Relaxed point defects in AgIn3Sb2Te2 (P-4m2)

Each is one defect in a periodic cell, named by the atoms that it adds and removes. Nearby atoms may have rearranged, and its site needn't be the most stable one. Unless it was free, the lattice is the bulk crystal's, which may come from another functional.

One interstitial As atom (Ag6AsIn18Sb12Te12, charge -3), loosely relaxed in r2SCAN+rVV10:
49
Lattice="-9.157 4.5785 0 -9.157 -9.157 0 4.5785 0 13.0058" pbc="T T T"
Ag -9.066 -4.407 0.035
Ag -13.919 -4.16 0.163
Te -11.458 -4.32 1.406
Te -2.336 0.009 1.379
Te -11.418 0.084 1.426
Te -6.845 -0.094 1.498
Te -6.824 -4.589 1.627
Te -16.162 -4.525 1.683
In -11.528 -6.719 2.909
In -2.282 -2.243 3.119
In -11.494 -2.103 3.23
In -6.819 2.207 3.155
In -6.817 -2.296 3.271
In -6.756 -6.83 3.414
Sb -9.319 -6.72 4.575
Sb -9.139 2.235 4.74
Sb -4.514 2.187 4.701
Sb -4.506 -2.394 4.84
Sb -9.142 -2.25 4.844
Sb -13.605 -2.619 4.97
In 0.039 0.095 6.12
In -4.568 -4.78 6.371
In -9.253 -4.602 6.446
In -4.477 -0.062 6.429
In -9.111 0.025 6.519
As -6.835 -8.116 7.004
In -5.068 3.623 7.12
Sb -6.896 -4.89 8.044
Sb -11.605 -4.535 7.993
Sb -2.124 0.087 8.015
Sb -2.317 -4.49 8.068
Sb -6.771 -0.051 8.096
Sb 1.249 -0.022 9.249
In -6.188 2.373 9.436
In -6.881 -2.472 9.487
In -11.403 -2.256 9.622
In -2.233 -2.189 9.732
In -2.033 2.413 9.708
In -6.84 -6.817 10.193
Te -4.621 -2.296 11.245
Te -9.113 -2.184 11.263
Te 0.013 -2.358 11.353
Te -4.358 -6.765 11.528
Te -4.26 2.212 11.464
Te -9.25 -6.555 11.758
Ag -0.07 0.012 12.782
Ag -13.737 -4.592 12.887
Ag -4.544 -0.12 12.946
Ag -0.064 -4.562 12.98

One interstitial As atom (Ag6AsIn18Sb12Te12, charge -1), relaxed in r2SCAN+rVV10:
49
Lattice="-9.157 4.5785 0 -9.157 -9.157 0 4.5785 0 13.0058" pbc="T T T"
Ag -9.287 -4.554 0.125
Ag -4.585 -4.488 0.108
Ag -13.77 -4.431 0.124
Te -7.031 -0.271 1.213
Te -2.228 -0.079 1.398
Te -16.101 -4.618 1.592
Te -6.924 -4.532 1.554
Te -11.539 -4.609 1.74
Te -11.486 -0.009 1.67
In -7.171 1.948 2.884
In -11.585 -7.068 3.214
In -7.067 -6.801 3.247
In -6.991 -2.267 3.226
In -2.409 -2.223 3.227
In -11.669 -2.283 3.397
Sb -4.867 1.566 4.527
As -14.404 -4.979 4.695
Sb -4.689 -1.921 4.846
Sb -9.227 2.15 4.792
Sb -9.313 -7.056 4.94
Sb -9.268 -2.378 4.887
Sb -13.957 -2.058 5.001
In 1.386 -0.198 5.723
In -4.576 -4.252 6.404
In -9.153 -4.693 6.505
In -9.193 -0.083 6.524
In -4.422 0.092 6.897
In -13.665 -4.214 7.038
Sb -1.842 0.053 7.944
Sb -6.861 -4.503 8.109
Sb -2.339 -4.488 8.147
Sb -6.916 0.073 8.182
Sb -11.282 -4.526 8.355
Sb 2.218 0.139 8.408
In -2.324 -2.11 9.694
In -2.294 2.162 9.749
In -6.998 -2.245 9.763
In -6.998 -6.67 9.912
In -11.481 -2.151 9.86
In -6.956 2.334 9.86
Te -4.668 -2.399 11.334
Te -4.601 2.231 11.404
Te -4.645 -6.82 11.491
Te -0.096 -2.276 11.473
Te -9.195 -2.184 11.534
Te -9.275 -6.737 11.571
Ag -4.845 -0.105 12.834
Ag -13.652 -4.606 12.888
Ag 0.007 0.059 12.982

One interstitial As atom (Ag6AsIn18Sb12Te12, charge -2, atomic moments summing to 0.5 μB), loosely relaxed in r2SCAN+rVV10:
49
Lattice="-9.157 4.5785 0 -9.157 -9.157 0 4.5785 0 13.0058" pbc="T T T"
Ag -9.081 -4.413 0.061
Ag -13.94 -4.211 0.112
Te -11.493 -4.339 1.39
Te -2.36 0.038 1.433
Te -11.39 0.075 1.434
Te -6.801 -0.07 1.493
Te -6.808 -4.568 1.609
Te -16.158 -4.528 1.669
In -11.578 -6.686 2.958
In -2.3 -2.249 3.126
In -11.474 -2.126 3.212
In -6.83 2.224 3.16
In -6.827 -2.278 3.258
In -6.754 -6.82 3.382
Sb -9.323 -6.698 4.551
Sb -9.154 2.225 4.734
Sb -4.523 -2.432 4.834
Sb -9.145 -2.26 4.845
Sb -4.561 2.141 4.779
Sb -13.598 -2.618 4.94
In -0.018 0.098 6.062
In -4.579 -4.803 6.396
In -9.262 -4.608 6.447
In -4.463 -0.137 6.457
In -9.126 0.018 6.506
As -6.927 -8.032 6.954
In -14.224 -5.298 7.013
Sb -11.61 -4.545 8.038
Sb -2.11 0.074 8.033
Sb -6.905 -4.85 8.068
Sb -2.314 -4.504 8.074
Sb -6.775 -0.062 8.075
Sb 1.256 0.021 9.203
In -6.295 2.343 9.457
In -6.823 -2.45 9.555
In -11.403 -2.247 9.651
In -2.157 -2.211 9.735
In -2.071 2.393 9.732
In -6.784 -6.806 10.188
Te 0.144 -2.409 11.322
Te -4.541 -2.292 11.278
Te -9.102 -2.196 11.272
Te -4.322 2.232 11.449
Te -4.342 -6.771 11.566
Te -9.236 -6.61 11.72
Ag -0.035 -0.047 12.737
Ag -4.612 4.559 12.924
Ag -0.023 -4.586 13.002
Ag -4.513 -0.099 12.953
